Relaxed crystal structures

K3FeO4 (Fmm2), relaxed in r2SCAN:
{"group": "Fmm2", "cell": {"a": 7.786, "b": 10.259, "c": 6.837}, "sites": [["K", "4a", 0, 0, 0], ["K", "8b", 0.25, 0.25, 0.1656], ["Fe", "4a", 0, 0, 0.5051], ["O", "8c", 0, 0.1543, 0.3979], ["O", "8d", 0.1728, 0, 0.6534]]}

K3VO4 (Fmm2), no spin, relaxed in r2SCAN:
{"group": "Fmm2", "cell": {"a": 8.071, "b": 10.146, "c": 6.82}, "sites": [["K", "4a", 0, 0, 0], ["K", "8b", 0.25, 0.25, 0.1506], ["V", "4a", 0, 0, 0.4989], ["O", "8c", 0, 0.1453, 0.3649], ["O", "8d", 0.169, 0, 0.6493]]}

Ba2FeO4 (C2/m), relaxed in r2SCAN:
{"group": "C2/m", "cell": {"a": 12.688, "b": 5.894, "c": 7.332, "beta": 118.78}, "sites": [["Fe", "4i", 0.1797, 0, 0.2342], ["Ba", "4i", 0.5327, 0, 0.2577], ["Ba", "4i", 0.8371, 0, 0.2262], ["O", "4i", 0.3392, 0, 0.3274], ["O", "4i", 0.089, 0, 0.3598], ["O", "8j", 0.1419, 0.2591, 0.0912]]}

RaBa2FeO5 (I4/mcm), relaxed in r2SCAN:
{"group": "I4/mcm", "cell": {"a": 7.325, "c": 11.834}, "sites": [["Ra", "4a", 0, 0, 0.25], ["Ba", "8h", 0.6775, 0.1775, 0], ["Fe", "4b", 0, 0.5, 0.25], ["O", "4c", 0, 0, 0], ["O", "16l", 0.1323, 0.6323, 0.1531]]}

Ra3FeO5 (I4/mcm), relaxed in r2SCAN:
{"group": "I4/mcm", "cell": {"a": 7.493, "c": 11.994}, "sites": [["Ra", "4a", 0, 0, 0.25], ["Ra", "8h", 0.6781, 0.1781, 0], ["Fe", "4b", 0, 0.5, 0.25], ["O", "4c", 0, 0, 0], ["O", "16l", 0.1311, 0.6311, 0.1559]]}

Ra2FeO4 (C2/m), relaxed in r2SCAN:
{"group": "C2/m", "cell": {"a": 13.064, "b": 5.994, "c": 7.553, "beta": 119.23}, "sites": [["Fe", "4i", 0.1792, 0, 0.23], ["Ra", "4i", 0.5354, 0, 0.2614], ["Ra", "4i", 0.8367, 0, 0.2268], ["O", "4i", 0.3347, 0, 0.3182], ["O", "4i", 0.0952, 0, 0.359], ["O", "8j", 0.1413, 0.2567, 0.0923]]}

Ba3FeO5 (Ibam), relaxed in r2SCAN+U:
{"group": "Ibam", "cell": {"a": 7.231, "b": 7.296, "c": 11.834}, "sites": [["Ba", "4a", 0, 0, 0.25], ["Ba", "8j", 0.6803, 0.1767, 0], ["Fe", "4b", 0, 0.5, 0.25], ["O", "4c", 0, 0, 0], ["O", "16k", 0.1174, 0.649, 0.1538]]}

Ra3FeO5 (Ibam), relaxed in r2SCAN:
{"group": "Ibam", "cell": {"a": 7.475, "b": 7.52, "c": 12.008}, "sites": [["Ra", "4a", 0, 0, 0.25], ["Ra", "8j", 0.6808, 0.1788, 0], ["Fe", "4b", 0, 0.5, 0.25], ["O", "4c", 0, 0, 0], ["O", "16k", 0.1126, 0.6454, 0.1558]]}
